Relaxed structures: amorphous Al36Hf31Sr27Nb6 oxide

A learned potential made each cell by melting and quenching, and DFT then relaxed it at 0 K.

A cell of the glass, with its volume free (Al14Hf12Nb2O60Sr10), relaxed in r2SCAN+rVV10:
98
Lattice="10.9522 0 0 0 10.9522 0 0 0 10.9522" pbc="T T T"
O 6.247 6.411 0.043
O 3.994 5.378 0.13
O 9.133 5.632 0.132
O 0.064 7.554 0.125
O 6.477 10.337 0.183
O 9.728 2.863 0.423
O 6.984 3.866 0.385
O 1.98 9.565 0.577
O 0.725 1.155 0.68
O 4.343 8.408 0.74
O 1.391 4.473 0.786
Hf 3.238 3.59 0.958
Al 4.762 6.677 1.131
Al 0.422 8.923 1.111
Hf 9.749 0.863 1.154
Hf 7.564 5.529 1.335
Sr 6.063 1.662 1.403
O 10.038 9.856 1.677
Al 2.905 8.558 1.994
Sr 7.598 9.354 2.143
Sr 10.793 6.16 2.28
O 8.133 0.891 2.422
O 3.488 6.888 2.408
O 8.401 7.082 2.389
O 2.51 2.4 2.455
O 4.707 3.684 2.453
O 5.788 6.049 2.517
O 1.197 8.235 2.537
O 10.598 1.26 3.307
O 7.714 4.563 3.291
O 3.792 9.183 3.431
O 4.666 1.052 3.551
Al 1.336 1.701 3.659
Al 5.856 4.55 3.672
Al 3.902 2.652 3.766
O 10.725 4.204 3.866
Al 8.971 1.012 4.004
O 6.438 8.262 4.014
Hf 4.664 7.347 4.112
O 2.012 0.187 4.199
Sr 0.141 9.499 4.304
Al 3.711 10.728 4.267
Hf 7.844 6.765 4.363
Al 9.027 3.929 4.461
O 9.882 7.04 4.49
Al 1.289 4.554 4.742
O 2.157 2.984 4.789
O 5.208 3.331 4.824
O 2.659 5.754 4.751
O 8.689 10.394 4.761
O 8.417 2.364 4.906
O 5.93 5.872 4.968
O 8.653 5.128 5.683
O 4.359 10.596 5.9
O 4.08 7.747 6.11
Sr 6.247 1.319 6.173
O 8.195 7.765 6.204
O 0.677 8.012 6.155
O 0.634 5.213 6.272
Al 8.395 9.517 6.268
O 0.157 1.313 6.473
Hf 9.954 6.477 6.527
Hf 2.268 6.762 6.492
Sr 4.831 4.657 6.792
O 9.963 9.722 7.162
O 7.107 10.034 7.295
Sr 1.672 3.102 7.436
O 4.063 2.576 7.486
Hf 3.915 9.556 7.502
Al 0.555 8.821 7.81
Nb 10.345 0.619 7.936
O 2.833 5.509 7.873
O 8.615 1.247 7.952
O 2.344 8.411 7.992
Sr 6.624 7.23 8.163
O 8.778 6.014 8.256
O 10.948 7.247 8.392
O 3.046 0.179 8.451
O 6.131 4.789 8.738
O 6.138 1.104 8.908
O 5.144 9.163 9.026
O 0.564 10.131 9.034
O 0.438 1.707 9.138
Hf 4.328 1.724 9.189
Sr 8.384 3.745 9.207
O 0.162 4.292 9.251
Hf 7.471 10.552 9.289
O 8.167 8.569 9.588
Hf 9.478 7.118 9.796
Sr 1.942 6.375 9.903
Hf 1.878 0.222 10.263
O 2.437 2.473 10.296
O 8.998 0.326 10.355
Al 5.62 4.66 10.386
Nb 0.46 3.144 10.633
O 4.79 3.038 10.666
Al 4.892 9.735 10.697
O 3.925 0.264 10.818

A cell of the glass, with its volume free (Al14Hf12Nb2O61Sr11), relaxed in r2SCAN+rVV10:
100
Lattice="11.1736 0 0 0 11.1736 0 0 0 11.1736" pbc="T T T"
Sr 10.792 6.873 0.017
Hf 9.857 3.161 0.108
O 8.035 4.424 0.144
Sr 2.238 1.785 0.235
O 2.783 10.58 0.239
O 6.071 11.144 0.445
O 4.853 8.642 0.636
O 3.487 6.185 0.84
Hf 6.203 1.926 0.881
Al 3.924 4.476 0.945
Sr 7.303 8.685 0.867
O 1.621 8.249 1.119
O 5.52 3.89 1.514
O 8.618 6.773 1.615
Nb 0.855 10.027 1.554
Hf 4.433 10.421 1.593
O 0.644 0.744 1.777
O 7.926 2.048 1.826
O 4.515 1.347 1.878
O 10.934 3.194 1.876
Hf 7.318 5.304 1.855
Al 2.253 6.861 1.932
O 2.713 3.853 2.076
O 0.799 5.864 2.162
O 10.542 9.422 2.449
Al 1.061 4.189 2.623
O 5.869 6.391 2.71
O 5.927 9.821 2.793
O 2.657 10.232 2.842
Al 0.07 1.804 3.049
O 8.216 4.396 3.363
Al 8.197 2.632 3.461
Sr 10.115 7.04 3.467
O 2.854 7.137 3.558
Sr 4.35 2.976 3.76
O 9.69 1.848 4.034
O 0.969 3.092 4.05
O 0.691 0.562 4.32
Hf 4.748 6.703 4.259
O 8.126 8.454 4.295
Al 6.608 9.371 4.295
Al 1.865 10.414 4.378
Sr 9.539 10.557 4.545
O 6.833 2.392 4.578
O 0.942 8.92 4.796
O 0.594 6.085 5.149
O 5.463 8.305 5.058
Al 1.816 7.325 5.204
O 7.12 10.763 5.214
O 5.256 5.099 5.462
O 4.265 1.713 5.702
O 9.085 6.205 5.723
Hf 0.128 2.107 5.768
O 3.392 6.666 5.873
Al 8.459 7.831 5.902
O 2.514 10.508 5.989
Hf 6.165 1.095 6.051
Sr 7.581 4.316 6.141
Al 10.608 5.534 6.335
O 10.378 3.755 6.492
O 9.825 8.851 6.479
O 10.702 0.362 6.719
O 1.689 2.252 6.918
Hf 0.551 9.678 6.917
O 1.756 7.999 7.007
Sr 4.249 8.779 7.051
Hf 3.151 0.871 7.227
Nb 4.161 5.369 7.205
O 7.489 7.992 7.326
O 5.016 11.051 7.264
O 7.206 1.933 7.514
O 4.738 3.698 7.839
O 2.405 5.306 7.876
O 11.009 6.107 7.95
Al 1.415 6.781 8.215
O 4.791 6.605 8.384
O 1.788 10.678 8.36
O 7.515 4.51 8.637
Hf 9.033 8.371 8.555
Sr 0.732 3.762 8.712
O 11.069 8.941 8.73
Al 7.428 2.806 9.032
O 3.521 1.481 9.118
Sr 10.162 0.298 9.332
Sr 6.057 10.793 9.333
Al 4.434 2.923 9.368
O 4 9.038 9.419
O 8.274 9.805 9.611
O 2.025 7.346 9.771
O 8.745 6.943 9.857
Hf 2.011 9.443 9.905
O 8.636 2.051 10.013
O 5.984 2.395 10.042
Al 7.617 5.602 10.009
O 0.12 2.099 10.347
O 10.688 4.691 10.533
Hf 4.383 7.286 10.472
O 3.561 3.807 10.561
O 6.197 6.412 10.763
O 0.257 10.058 10.963

A cell of the glass, with its volume free (Al13Hf12Nb3O61Sr10), relaxed in r2SCAN+rVV10:
99
Lattice="11.0348 0 0 0 11.0348 0 0 0 11.0348" pbc="T T T"
Nb 10.304 4.1 0.12
Al 3.277 3.138 0.263
O 0.618 8.07 0.303
O 3.666 8.044 0.507
Nb 10.162 9.362 0.462
O 0.065 2.41 0.601
O 9.383 0.177 0.678
O 4.719 2.267 0.662
Sr 6.05 4.313 0.769
O 6.098 6.785 0.773
Hf 2.127 9.315 1.024
O 3.276 0.016 1.089
O 8.568 3.159 1.121
O 5.607 9.73 1.19
Sr 1.863 6.049 1.33
O 10.495 5.238 1.546
O 9.081 8.401 1.518
O 2.437 3.773 1.606
Nb 5.129 7.79 1.913
O 0.376 10.135 1.945
Hf 4.902 0.842 2.092
Hf 10.938 1.037 2.076
O 6.864 1.182 2.083
O 4.121 6.248 2.58
Sr 8.591 6.232 2.808
O 2.575 8.763 2.847
Sr 7.88 10.148 2.753
Hf 8.03 2.591 3.047
O 1.346 1.745 3.142
O 6.565 4.083 3.054
O 6.764 7.883 3.09
O 9.421 1.126 3.303
O 4.372 2.442 3.339
Hf 2.518 3.27 3.503
O 1.783 5.247 3.873
O 4.477 10.933 3.873
O 4.593 8.099 4.32
Al 5.525 3.423 4.399
O 8.986 3.825 4.409
Hf 3.406 6.337 4.479
Hf 3.069 9.654 4.594
Al 6.273 8.295 4.747
O 6.822 2.086 4.78
O 3.924 4.3 4.934
O 9.486 7.036 4.88
O 6.808 9.916 4.949
O 1.453 10.689 5.215
O 2.207 7.791 5.29
O 1.91 2.694 5.505
Sr 10.991 4.74 5.549
O 6.314 4.431 5.716
Hf 5.726 0.405 5.756
Al 7.915 3.694 5.798
Sr 10.779 8.925 5.871
O 6.784 7.103 5.95
Al 1.249 1.152 6.148
Al 8.531 6.835 6.311
O 4.645 2.114 6.402
Al 3.334 3.265 6.377
O 4.142 10.155 6.391
O 4.166 6.408 6.544
Al 5.825 5.785 6.705
O 9.082 10.526 6.655
O 10.744 1.695 6.809
O 8.706 5.127 6.844
O 0.536 6.53 7.094
Al 9.12 1.159 7.211
O 8.153 2.665 7.2
Hf 2.335 7.205 7.306
O 6.578 0.132 7.485
O 2.206 0.824 7.623
O 8.873 8.001 7.552
O 2.771 4.118 7.751
Al 3.12 10.392 7.812
O 2.033 9.034 7.862
O 6.363 5.393 8.327
Hf 8.046 9.765 8.279
Hf 8.094 4.256 8.71
Sr 5.173 1.937 8.828
O 8.905 0.601 8.939
Sr 0.392 1.494 9.216
O 2.557 6.567 9.174
Sr 10.589 7.034 9.22
Al 2.452 4.824 9.289
O 6.394 8.926 9.321
O 4.049 10.623 9.448
O 9.494 2.952 9.615
Sr 4.973 6.934 9.641
O 9.449 9.189 9.788
O 6.94 3.108 9.878
O 2.63 2.089 10.079
O 0.852 4.653 10.127
O 9.048 5.366 10.104
O 6.569 0.477 10.36
O 3.792 4.584 10.434
Al 5.639 10.063 10.403
Al 2.83 0.43 10.477
O 1.324 10.589 10.501
Hf 8.184 1.569 10.634

A cell of the glass, with its volume free (Al14Hf12Nb2O61Sr11), relaxed in r2SCAN+rVV10:
100
Lattice="11.1574 0 0 0 11.1574 0 0 0 11.1574" pbc="T T T"
O 6.037 4.148 0.033
Al 1.681 9.666 0.035
O 4.032 5.979 0.324
Hf 4.672 8.274 0.353
Sr 5.21 0.802 0.516
Al 0.802 3.629 0.512
O 3.815 2.894 0.703
O 2.617 8.319 0.664
O 10.271 3.488 0.85
O 0.745 5.367 0.854
O 9.028 9.341 0.878
Al 7.614 10.427 0.976
Nb 4.72 4.619 1.317
O 8.456 5.172 1.344
O 1.643 10.868 1.345
O 6.015 9.685 1.351
Al 0.238 0.804 1.524
O 7.577 0.942 1.543
O 1.213 2.36 1.734
Al 10.208 5.12 1.7
O 10.135 7.036 1.925
O 4.491 7.862 2.452
O 3.204 4.529 2.595
Sr 1.534 6.718 2.624
O 5.861 5.192 2.691
Al 7.533 5.723 2.706
O 7.562 7.469 2.686
Nb 9.543 8.594 2.809
O 10.249 0.957 2.863
Hf 2.914 2.49 2.875
O 4.636 1.57 2.96
O 0.099 9.113 3.117
O 8.056 10.015 3.111
Hf 6.044 8.786 3.237
Sr 2.583 9.892 3.326
Hf 8.303 0.963 3.427
O 7.157 2.632 3.439
O 10.736 5.029 3.43
O 1.929 0.945 4.085
Sr 11.139 2.789 4.28
O 8.11 5.161 4.304
O 4.803 10.009 4.269
Al 5.649 1.789 4.418
O 2.861 3.218 4.747
Sr 4.485 5.075 4.7
O 9.266 8 4.689
O 6.862 0.526 4.883
Al 7.582 3.561 4.957
Hf 9.949 5.951 5.104
O 8.946 2.292 5.205
O 6.394 8.292 5.275
O 5.828 3.293 5.368
O 0.525 6.911 5.396
O 4.546 1.089 5.851
Hf 2.584 1.474 5.88
O 3.259 6.534 5.973
Al 8.018 8.214 5.951
Hf 5.851 10.344 6.032
O 10.434 4.355 6.197
Al 1.651 6.636 6.669
O 7.741 4.025 6.797
O 8.588 6.734 6.752
O 1.249 2.61 6.908
O 7.758 9.706 6.852
O 2.229 0.025 7.228
O 4.394 9.409 7.192
Hf 9.17 2.528 7.308
Al 0.425 4.034 7.523
Al 7.522 5.592 7.546
Hf 4.175 7.512 7.466
O 5.815 6.188 7.585
O 9.8 0.633 7.657
Sr 5.627 2.586 7.714
O 2.104 7.922 7.794
Sr 0.333 9.556 7.821
O 5.925 0.093 7.948
O 1.254 5.466 7.892
Hf 7.969 10.988 8.54
O 7.788 1.951 8.631
O 10.401 3.34 8.637
Hf 3.758 10.768 8.689
Sr 0.716 1.351 9.087
O 4.283 4.247 9.161
O 9.351 9.566 9.182
O 7.611 5.396 9.283
O 3.853 1.53 9.353
O 4.197 7.286 9.43
O 1.97 10.437 9.637
Hf 5.615 5.713 9.747
Al 3.398 3.065 10.091
Sr 1.843 6.576 10.058
O 1.678 3.324 10.197
O 4.449 9.956 10.382
O 7.393 10.918 10.439
O 0.239 8.753 10.681
Al 10.085 9.914 10.725
Sr 8.624 7.095 10.854
Sr 8.247 2.962 11.022
O 6.303 7.207 10.968
O 10.603 0.407 11.122

A cell of the glass, with its volume free (Al14Hf12Nb2O60Sr10), relaxed in r2SCAN+rVV10:
98
Lattice="10.9831 0 0 0 10.9831 0 0 0 10.9831" pbc="T T T"
O 10.277 10.755 0.32
Al 7.573 2.026 0.452
Hf 5.142 8.157 0.485
O 1.84 1.18 0.621
Hf 5.512 4.785 0.622
Sr 1.473 9.393 0.555
Sr 4.391 0.47 0.728
O 4.143 3.202 1.011
O 2.001 4.414 1.07
O 7.14 3.56 1.197
O 6.245 6.546 1.21
Sr 10.484 4.384 1.312
O 6.617 9.351 1.327
O 10.497 2.005 1.364
O 2.092 7.162 1.38
Sr 8.5 7.445 1.632
Al 9.582 0.393 1.837
O 7.916 0.943 1.811
O 3.938 9.257 1.86
Al 1.07 1.375 2.242
Hf 3.205 3.972 2.824
O 5.296 4.565 2.83
O 8.341 5.27 2.771
O 10.647 6.334 2.837
O 0.643 8.96 2.787
O 8.927 9.773 2.788
Al 7.037 4.138 2.961
O 5.305 0.527 3.093
Hf 6.852 10.274 3.113
O 2.312 0.42 3.218
O 1.485 2.805 3.228
O 10.69 0.527 3.277
Hf 1.478 7.205 3.338
O 2.812 5.665 3.637
Al 10.457 9.789 3.716
Hf 3.774 9.949 3.727
Al 9.491 5.692 4.012
O 5.649 9.069 4.134
O 7.373 3.319 4.442
O 2.858 8.337 4.412
O 3.598 3.087 4.727
Hf 2.025 1.645 4.949
Sr 9.416 2.072 4.872
O 10.133 4.393 4.971
Sr 5.615 1.986 5.103
Sr 4.611 6.831 5.063
O 7.429 0.179 5.184
O 8.766 6.749 5.209
O 0.561 6.734 5.34
O 10.262 9.307 5.344
O 3.48 0.229 5.477
Al 10.088 7.661 5.876
O 1.496 3.682 6.016
Al 0.458 5.093 5.976
O 0.448 1.217 6.059
Al 3.282 3.675 6.435
O 3.436 5.408 6.689
Sr 8.161 4.769 6.901
Nb 7.022 10.776 6.963
O 2.676 2 7.144
O 6.62 8.999 7.099
Al 3.448 0.382 7.263
O 9.548 2.707 7.289
O 4.896 3.476 7.293
O 5.219 0.456 7.493
Sr 0.189 10.067 7.461
O 6.245 6.152 7.57
O 10.143 7.748 7.615
O 7.254 1.776 7.749
O 10.972 4.919 7.673
Hf 0.5 2.807 7.755
O 2.576 10.043 7.935
O 8.598 10.719 8.023
O 4.271 7.585 8.092
Al 6.044 7.775 8.219
Al 8.947 1.52 8.448
Hf 4.511 5.397 8.369
O 10.729 0.997 8.787
Hf 5.546 2.234 8.851
Al 3.127 8.672 8.868
O 8.607 5.638 9.149
Nb 10.078 6.628 9.209
O 2.823 4.526 9.353
O 1.757 7.739 9.509
O 3.765 1.695 9.561
O 5.732 4.095 9.689
O 6.411 8.264 9.836
O 0.65 2.917 9.873
O 8.88 1.947 10.212
O 3.876 9.313 10.311
Sr 8.109 9.899 10.343
O 9.575 7.94 10.447
O 6.351 1.25 10.459
O 0.187 5.682 10.46
Al 10.702 1.444 10.572
Hf 2.547 2.931 10.605
O 4.277 6.254 10.585
Hf 2.132 6.112 10.707

A cell of the glass, with its volume free (Al13Hf11Nb3O59Sr10), relaxed in r2SCAN+rVV10:
96
Lattice="11.0869 0 0 0 11.0869 0 0 0 11.0869" pbc="T T T"
O 4.527 8.496 0.22
O 1.586 2.879 0.343
O 6.481 6.161 0.273
O 1.994 9.301 0.375
Hf 11.083 9.529 0.38
O 4.203 4.206 0.637
Nb 2.327 4.61 0.678
O 2.324 6.597 0.652
Al 6.106 7.839 0.732
O 0.127 4.93 0.801
O 7.853 1.049 0.909
O 4.308 0.198 1.045
Al 3.074 8.075 1.123
Al 9.55 1.375 1.333
O 10.618 0.012 1.571
Sr 7.826 3.837 1.697
Hf 10.629 6.618 1.76
Sr 3.59 2.094 2.243
O 10.593 8.649 2.224
Sr 6.505 10.661 2.271
O 6.381 8.134 2.406
O 2.432 4.365 2.477
O 9.574 2.475 2.663
O 9.095 5.671 2.655
O 3.585 8.28 2.722
O 0.841 6.52 3.203
Sr 0.259 3.918 3.377
Sr 3.843 6.077 3.58
Nb 10.584 10.02 3.649
O 1.604 10.086 3.667
O 8.792 10.466 3.776
O 7.291 3.824 4.037
Al 6.594 7.936 4.112
Al 3.08 9.192 4.083
O 5.981 1.297 4.229
O 2.065 2.33 4.28
O 4.444 3.701 4.325
O 11.026 0.609 4.57
Hf 8.256 5.612 4.589
O 8.247 7.58 4.569
O 3.809 10.742 4.615
Sr 8.815 1.588 4.799
Al 5.99 2.968 4.838
O 6.041 6.362 4.773
O 6.119 9.392 4.938
O 10.788 8.716 5.027
Hf 1.92 0.474 5.109
O 1.826 4.971 5.063
O 10.249 5.619 5.195
Hf 0.866 7.014 5.191
O 2.726 7.824 5.174
Al 5.659 11.035 5.426
Nb 2.972 3.624 5.511
Sr 8.554 9.205 6.281
O 7.256 0.327 6.404
O 8.374 4.545 6.457
O 5.972 3.028 6.581
O 2.849 2.056 6.703
O 1.496 10.763 6.832
O 4.715 0.001 6.969
O 3.51 4.742 6.968
O 0.689 6.604 7.173
Sr 5.354 6.629 7.226
O 9.787 0.416 7.251
Hf 9.988 5.662 7.297
Al 7.227 3.772 7.57
O 8.939 7.208 7.615
Al 8.184 0.849 7.774
Al 4.857 9.739 8.06
Hf 4.018 1.478 8.215
O 6.419 8.929 8.198
Hf 0.428 0.45 8.257
O 8.001 2.458 8.456
O 0.427 2.393 8.57
O 6.712 5.11 8.582
Al 3.244 4.576 8.677
O 3.497 9 8.774
O 4.307 3.216 9.114
O 9.963 4.943 9.169
O 2.666 0.626 9.345
O 4.178 5.912 9.3
Sr 1.772 7.342 9.251
O 7.941 0.188 9.405
O 5.278 10.898 9.471
O 1.769 4.756 9.582
Al 6.845 9.952 9.637
O 11.017 10.232 9.648
Sr 8.421 6.86 9.876
Hf 0.039 3.569 10.091
Al 7.933 1.852 10.307
Hf 5.592 4.703 10.265
Hf 3.606 10.356 10.594
O 6.799 3.172 10.704
O 9.646 2.346 10.868
O 10.519 7.64 10.987
O 7.223 8.907 10.951
